Relaxed structures: P63/mmc PdTe(0001) on P63/mmc Co(0001)

1 cell of PdTe(0001) on 3 of Co(0001), with [2-1-10] along [1-100]; the film is strained by +2.4% and +2.4% in the plane and −2.5% along its normal. The learned potential PET-MAD placed the film on the substrate, for up to three pairs of terminations. DFT then relaxed up to 6 Å on each side of the interface, with the rest of the substrate held and the rest of the film rigid, and the same atoms of each slab alone.

The interface (18 Co, 5 Pd and 5 Te atoms), relaxed in r2SCAN+rVV10:
28
Lattice="0 4.2717 0 -3.6994 -2.1358 0 0 0 38.4" pbc="T T F"
Co -1.233 -0.712 7.109
Co -2.466 1.424 7.109
Co 0 1.424 7.109
Co -2.466 -1.424 9.11
Co -1.233 0.712 9.11
Co 0 2.848 9.11
Co -1.233 -0.712 11.111
Co -2.466 1.424 11.111
Co 0 1.424 11.111
Co -3.696 0.712 13.075
Co -1.229 0.712 13.073
Co -2.464 2.848 13.075
Co -3.698 -0.704 15.136
Co -1.242 -0.705 15.132
Co -2.463 1.42 15.134
Co -1.204 0.719 17.088
Co -2.465 2.83 17.067
Co -0.009 2.87 17.067
Pd -2.513 -0.002 19.178
Te -0.037 4.242 20.021
Pd -2.151 -0.659 21.79
Te -0.938 1.533 23.086
Pd -2.177 -0.54 24.523
Te -3.41 1.596 25.915
Pd -2.186 -0.546 27.3
Te -0.943 1.592 28.735
Pd -2.177 -0.548 30.124
Te -3.411 1.589 31.325

The strained slab of P63/mmc PdTe(0001) alone (5 Pd and 5 Te atoms), relaxed in r2SCAN+rVV10:
10
Lattice="0 4.2717 0 -3.6994 -2.1358 0 0 0 25.6" pbc="T T F"
Pd -2.569 0.019 6.709
Te -0.088 -0.048 7.562
Pd -2.18 -0.664 9.307
Te -0.977 1.546 10.641
Pd -2.206 -0.554 12.056
Te -3.439 1.581 13.447
Pd -2.215 -0.56 14.833
Te -0.973 1.578 16.267
Pd -2.206 -0.562 17.656
Te -3.44 1.575 18.857

The interface (18 Co, 5 Pd and 5 Te atoms), relaxed in r2SCAN+rVV10:
28
Lattice="0 4.2717 0 -3.6994 -2.1358 0 0 0 38.4" pbc="T T F"
Co -1.233 -0.712 7.077
Co -2.466 1.424 7.077
Co 0 1.424 7.077
Co -2.466 -1.424 9.078
Co -1.233 0.712 9.078
Co 0 2.848 9.078
Co -1.233 -0.712 11.079
Co -2.466 1.424 11.079
Co 0 1.424 11.079
Co -3.694 0.709 13.039
Co -1.231 0.709 13.039
Co -2.463 2.848 13.038
Co -1.232 -0.711 15.097
Co -2.469 1.426 15.097
Co 0 1.423 15.096
Co -1.23 0.719 17.029
Co -2.461 2.841 17.033
Co -0.008 2.847 17.035
Te -2.454 0.012 19.2
Pd -1.226 2.144 20.397
Te -3.681 -2.111 21.898
Pd -1.208 2.167 23.206
Te -2.453 0.004 24.605
Pd -1.22 2.139 25.997
Te -3.686 2.138 27.403
Pd -1.216 2.138 28.71
Te -2.462 -0.012 30.44
Pd -1.23 2.121 31.366

The strained slab of P63/mmc PdTe(0001) alone (5 Pd and 5 Te atoms), relaxed in r2SCAN+rVV10:
10
Lattice="0 4.2717 0 -3.6994 -2.1358 0 0 0 25.6" pbc="T T F"
Te -2.389 0.129 6.731
Pd -1.152 2.272 7.91
Te -3.635 -2.034 9.327
Pd -1.174 2.227 10.723
Te -2.44 0.034 12.117
Pd -1.207 2.17 13.509
Te -3.672 -2.104 14.915
Pd -1.203 2.168 16.222
Te -2.449 0.018 17.952
Pd -1.216 2.151 18.878
